Relaxed surfaces of ErGaF6 (Fm-3m)

Miller indices refer to the conventional cell with roughly a = 8.1 Å. A slab's termination, or an adsorbate's site, needn't be the most stable one. Unless it was free, the lattice is the bulk crystal's, which may come from another functional.

A (100) slab (3 Er, 18 F and 3 Ga atoms), relaxed in r2SCAN+rVV10:
24
Lattice="5.6787 0 0 0 5.6787 0 0 0 27.5782" pbc="T T F"
F 0 0 7.631
Er 0 0 9.584
F 1.549 1.549 9.632
F 4.13 1.549 9.632
F 1.549 4.13 9.632
F 4.13 4.13 9.632
Ga 2.839 2.839 9.864
F 2.839 2.839 11.681
F 0 0 11.883
Ga 0 0 13.789
F 1.335 1.335 13.789
F 4.343 1.335 13.789
Er 2.839 2.839 13.789
F 1.335 4.343 13.789
F 4.343 4.343 13.789
F 0 0 15.695
F 2.839 2.839 15.898
Ga 2.839 2.839 17.714
F 1.549 1.549 17.946
F 4.13 1.549 17.946
F 1.549 4.13 17.946
F 4.13 4.13 17.946
Er 0 0 17.994
F 0 0 19.948

A (100) slab (3 Er, 18 F and 3 Ga atoms), relaxed in r2SCAN+rVV10:
24
Lattice="5.6787 0 0 0 5.6787 0 0 0 27.0743" pbc="T T F"
F 0 0 7.68
Ga 0 0 9.446
F 1.355 1.355 9.562
F 4.323 1.355 9.562
Er 2.839 2.839 9.619
F 1.355 4.323 9.562
F 4.323 4.323 9.562
F 0 0 11.383
F 2.839 2.839 11.668
Er 0 0 13.537
F 1.512 1.512 13.537
F 4.166 1.512 13.537
Ga 2.839 2.839 13.537
F 1.512 4.166 13.537
F 4.166 4.166 13.537
F 2.839 2.839 15.406
F 0 0 15.691
F 1.355 1.355 17.512
F 4.323 1.355 17.512
Er 2.839 2.839 17.456
F 1.355 4.323 17.512
F 4.323 4.323 17.512
Ga 0 0 17.628
F 0 0 19.395

A (111) slab (6 Er, 36 F and 6 Ga atoms), relaxed in r2SCAN+rVV10 with the first 22 atoms held:
48
Lattice="5.6787 0 0 0 9.8357 0 0 0 29.1899" pbc="T T F"
F 1.509 0.871 12.277
F 4.17 0.871 12.277
F 2.839 3.176 12.277
F 1.331 5.789 12.277
F 4.348 5.789 12.277
F 0 8.094 12.277
Ga 2.839 1.639 13.363
Ga 0 6.557 13.363
F 2.839 0.103 14.449
F 1.509 2.408 14.449
F 4.17 2.408 14.449
F 0 5.021 14.449
F 1.331 7.325 14.449
F 4.348 7.325 14.449
Er 0 3.279 15.681
Er 2.839 8.196 15.681
F 0 1.536 16.913
F 1.509 4.15 16.913
F 4.17 4.15 16.913
F 2.839 6.454 16.913
F 1.331 9.068 16.913
F 4.348 9.068 16.913
F 2.706 8.095 7.247
F 0.201 3.434 7.485
Ga 2.883 8.137 8.943
Ga 0.458 3.514 9.188
F 1.174 5.256 9.578
F 4.147 9.231 9.639
F 0.005 1.733 9.791
F 3.407 6.677 9.826
F 1.43 8.766 9.825
F 2.126 3.072 9.851
F 4.64 4.067 10.111
Er 2.834 4.864 10.984
Er 5.677 0.044 11.062
Ga 2.837 4.964 17.976
Ga 0.002 9.752 18.036
F 1.577 5.848 19.015
F 4.069 5.868 19.032
F 5.678 8.23 19.101
F 1.311 0.744 19.155
F 4.379 0.744 19.16
F 2.836 3.527 19.183
Er 2.844 1.719 20.193
Er 5.673 6.229 20.333
F 5.651 4.217 20.706
F 0.028 7.269 22.011
F 2.828 1.577 22.122

A (100) slab (5 Er, 30 F and 5 Ga atoms), relaxed in r2SCAN+rVV10 with the first 10 atoms held:
40
Lattice="5.6787 0 0 0 5.6787 0 0 0 35.6091" pbc="T T F"
F 0 0 15.671
F 2.839 2.839 15.923
Er 0 0 17.805
F 1.509 1.509 17.805
F 4.17 1.509 17.805
Ga 2.839 2.839 17.805
F 1.509 4.17 17.805
F 4.17 4.17 17.805
F 2.839 2.839 19.686
F 0 0 19.938
F 0 0 7.601
Er 0 0 9.554
F 1.549 1.549 9.642
F 4.13 1.549 9.642
F 1.549 4.13 9.642
F 4.13 4.13 9.642
Ga 2.839 2.839 9.893
F 2.839 2.839 11.708
F 0 0 11.847
Ga 0 0 13.735
F 1.332 1.332 13.779
F 4.347 1.332 13.779
Er 2.839 2.839 13.834
F 1.332 4.347 13.779
F 4.347 4.347 13.779
F 1.332 1.332 21.831
F 4.347 1.332 21.831
Er 2.839 2.839 21.775
F 1.332 4.347 21.831
F 4.347 4.347 21.831
Ga 0 0 21.874
F 0 0 23.762
F 2.839 2.839 23.901
Ga 2.839 2.839 25.716
F 1.549 1.549 25.968
F 4.13 1.549 25.968
F 1.549 4.13 25.968
F 4.13 4.13 25.968
Er 0 0 26.055
F 0 0 28.008

A (100) slab (5 Er, 30 F and 5 Ga atoms), relaxed in r2SCAN+rVV10 with the first 10 atoms held:
40
Lattice="5.6787 0 0 0 5.6787 0 0 0 35.1052" pbc="T T F"
F 2.839 2.839 15.419
F 0 0 15.671
Ga 0 0 17.553
F 1.331 1.331 17.553
F 4.348 1.331 17.553
Er 2.839 2.839 17.553
F 1.331 4.348 17.553
F 4.348 4.348 17.553
F 0 0 19.434
F 2.839 2.839 19.686
F 0 0 7.657
Ga 0 0 9.421
F 1.355 1.355 9.55
F 4.324 1.355 9.55
F 1.355 4.324 9.55
F 4.324 4.324 9.55
Er 2.839 2.839 9.639
F 0 0 11.361
F 2.839 2.839 11.689
Er 0 0 13.5
F 1.51 1.51 13.539
F 4.169 1.51 13.539
F 1.51 4.169 13.539
F 4.169 4.169 13.539
Ga 2.839 2.839 13.568
Ga 2.839 2.839 21.537
Er 0 0 21.606
F 1.51 1.51 21.566
F 4.169 1.51 21.566
F 1.51 4.169 21.566
F 4.169 4.169 21.566
F 2.839 2.839 23.417
F 0 0 23.744
Er 2.839 2.839 25.466
F 1.355 1.355 25.556
F 4.324 1.355 25.556
F 1.355 4.324 25.556
F 4.324 4.324 25.556
Ga 0 0 25.685
F 0 0 27.448
